Relaxed crystal structures

BaLuHO2 (P4/mmm), relaxed in r2SCAN:
{"group": "P4/mmm", "cell": {"a": 4.349, "c": 4.086}, "sites": [["Ba", "1d", 0.5, 0.5, 0.5], ["Lu", "1a", 0, 0, 0], ["O", "2f", 0, 0.5, 0], ["H", "1b", 0, 0, 0.5]]}

BaLuHO2 (P3221), relaxed in r2SCAN:
{"group": "P3_221", "cell": {"a": 6.079, "c": 7.392}, "sites": [["Ba", "3a", 0.3385, 0, "2/3"], ["Lu", "3b", 0.3524, 0, "1/6"], ["O", "6c", 0.1243, 0.6356, 0.0337], ["H", "3a", 0.8771, 0, "2/3"]]}

LiBa4Lu3H6O6 (Im-3m), relaxed in r2SCAN:
{"group": "Im-3m", "cell": {"a": 8.516}, "sites": [["Ba", "8c", 0.25, 0.25, 0.25], ["Li", "2a", 0, 0, 0], ["Lu", "6b", 0, 0.5, 0.5], ["O", "12d", 0.25, 0, 0.5], ["H", "12e", 0.2408, 0, 0]]}

NaBa4Lu3H6O6 (Im-3m), relaxed in r2SCAN:
{"group": "Im-3m", "cell": {"a": 8.57}, "sites": [["Ba", "8c", 0.25, 0.25, 0.25], ["Na", "2a", 0, 0, 0], ["Lu", "6b", 0, 0.5, 0.5], ["O", "12d", 0.25, 0, 0.5], ["H", "12e", 0.2496, 0, 0]]}

NaBa4Lu3H6O6 (R-3c), relaxed in r2SCAN:
{"group": "R-3c", "cell": {"a": 12.187, "c": 14.661}, "sites": [["Na", "6b", 0, 0, 0], ["Ba", "6a", 0, 0, 0.25], ["Ba", "18e", 0.4936, 0, 0.25], ["Lu", "18d", 0.5, 0, 0], ["O", "18e", 0.2777, 0, 0.25], ["O", "18e", 0.7806, 0, 0.25], ["H", "36f", 0.0607, 0.1703, 0.4189]]}

NaBa4Lu3H6O6 (Cmmm), relaxed in r2SCAN:
{"group": "Cmmm", "cell": {"a": 12.15, "b": 8.582, "c": 6.114}, "sites": [["Na", "2a", 0, 0, 0], ["Lu", "2b", 0.5, 0, 0], ["Lu", "4h", 0.258, 0, 0.5], ["Ba", "4e", 0.25, 0.25, 0], ["Ba", "4j", 0, 0.2673, 0.5], ["H", "4i", 0, 0.2517, 0], ["H", "8o", 0.1233, 0, 0.2568], ["O", "8o", 0.3748, 0, 0.2454], ["O", "4f", 0.25, 0.25, 0.5]]}

NaBa4Lu3H6O6 (P21/c), relaxed in r2SCAN:
{"group": "P2_1/c", "cell": {"a": 6.135, "b": 8.511, "c": 12.19, "beta": 89.58}, "sites": [["Na", "2a", 0, 0, 0], ["Lu", "2c", 0, 0, 0.5], ["Lu", "4e", 0.5018, -0.0027, 0.2626], ["Ba", "4e", 0.0035, 0.251, 0.245], ["Ba", "4e", 0.4931, 0.7435, 0.0087], ["O", "4e", 0.4316, 0.2496, 0.2658], ["O", "4e", 0.228, 0.527, 0.1332], ["O", "4e", 0.259, 0.5487, 0.8832], ["H", "4e", 0.062, 0.2531, -0.007], ["H", "4e", 0.2494, 0.9805, 0.1308], ["H", "4e", 0.2764, 0.9627, 0.8822]]}

NaBa4Lu3H6O6 (I4/mmm), relaxed in r2SCAN:
{"group": "I4/mmm", "cell": {"a": 6.114, "c": 17.393}, "sites": [["Na", "2a", 0, 0, 0], ["Lu", "2b", 0, 0, 0.5], ["Lu", "4e", 0, 0, 0.257], ["Ba", "8g", 0, 0.5, 0.1399], ["H", "8h", 0.2551, 0.2551, 0], ["H", "4e", 0, 0, 0.1279], ["O", "4e", 0, 0, 0.3791], ["O", "8f", 0.25, 0.25, 0.25]]}

NaBa4Lu3H6O6 (P21/c), relaxed in r2SCAN:
{"group": "P2_1/n", "cell": {"a": 6.093, "b": 6.113, "c": 17.445, "beta": 90.56}, "sites": [["Na", "2a", 0, 0, 0], ["Lu", "2d", 0, 0, 0.5], ["Lu", "4e", 0.0005, -0.0028, 0.2576], ["Ba", "4e", 0.0034, 0.497, 0.1386], ["Ba", "4e", 0.5025, -0.0096, 0.1389], ["H", "4e", 0.2009, 0.3168, 0.0043], ["H", "4e", 0.6852, 0.2037, 0.0108], ["H", "4e", 0.0005, 0.9698, 0.1281], ["O", "4e", 0.0085, 0.0362, 0.3795], ["O", "4e", 0.2823, 0.2137, 0.243], ["O", "4e", 0.7815, 0.2773, 0.2429]]}

NaBa4Lu3H6O6 (P21/c), relaxed in HSEsol:
{"group": "P2_1/n", "cell": {"a": 6.041, "b": 6.068, "c": 17.305, "beta": 90.72}, "sites": [["Na", "2a", 0, 0, 0], ["Lu", "2d", 0, 0, 0.5], ["Lu", "4e", 0.0004, -0.004, 0.2576], ["Ba", "4e", 0.0066, 0.4957, 0.1386], ["Ba", "4e", 0.5031, -0.0123, 0.1391], ["H", "4e", 0.196, 0.3193, 0.0036], ["H", "4e", 0.6838, 0.2004, 0.0132], ["H", "4e", 0.0011, 0.9644, 0.1277], ["O", "4e", 0.015, 0.0417, 0.3795], ["O", "4e", 0.2852, 0.2094, 0.2418], ["O", "4e", 0.7847, 0.2792, 0.2419]]}

NaBa4Y3H6O6 (P21/c), relaxed in r2SCAN:
{"group": "P2_1/n", "cell": {"a": 6.189, "b": 6.221, "c": 17.68, "beta": 90.78}, "sites": [["Na", "2a", 0, 0, 0], ["Y", "2d", 0, 0, 0.5], ["Y", "4e", 0, -0.0036, 0.2572], ["Ba", "4e", 0.012, 0.497, 0.1379], ["Ba", "4e", 0.5033, -0.0141, 0.1386], ["H", "4e", 0.1922, 0.3172, 0.004], ["H", "4e", 0.6862, 0.1981, 0.0169], ["H", "4e", 0.0045, 0.9555, 0.1264], ["O", "4e", 0.024, 0.0513, 0.3798], ["O", "4e", 0.2941, 0.201, 0.2401], ["O", "4e", 0.7947, 0.2896, 0.2406]]}

NaBa4Lu2ScH6O6 (P4nc), relaxed in r2SCAN:
{"group": "P4nc", "cell": {"a": 6.01, "c": 17.387}, "sites": [["Na", "2a", 0, 0, 0.0003], ["Lu", "2a", 0, 0, 0.4982], ["Lu", "2a", 0, 0, 0.7426], ["Sc", "2a", 0, 0, 0.2586], ["Ba", "4b", 0, 0.5, 0.1402], ["Ba", "4b", 0, 0.5, 0.8589], ["H", "8c", 0.1939, 0.3219, -0.0012], ["H", "2a", 0, 0, 0.13], ["H", "2a", 0, 0, 0.8715], ["O", "2a", 0, 0, 0.3763], ["O", "2a", 0, 0, 0.6199], ["O", "8c", 0.2574, 0.232, 0.25]]}

NaBa4Lu3H6O6 (R-3), relaxed in r2SCAN:
{"group": "R-3", "cell": {"a": 6.13, "c": 29.546}, "sites": [["Na", "3a", 0, 0, 0], ["Lu", "3b", 0, 0, 0.5], ["Lu", "6c", 0, 0, 0.2456], ["Ba", "6c", 0, 0, 0.1291], ["Ba", "6c", 0, 0, 0.3806], ["O", "18f", 0.5584, -0.0045, 0.122], ["H", "18f", 0.4384, -0.0269, 0.3717]]}

NaBa4Lu3H6O6 (R-3), relaxed in r2SCAN:
{"group": "R-3", "cell": {"a": 6.134, "c": 31.758}, "sites": [["Lu", "3a", 0, 0, 0], ["Na", "3b", 0, 0, 0.5], ["Lu", "6c", 0, 0, 0.4047], ["Ba", "6c", 0, 0, 0.1098], ["Ba", "6c", 0, 0, 0.2929], ["O", "18f", 0.5684, 0.5585, 0.2912], ["H", "18f", 0.5364, 0.5601, 0.1184]]}
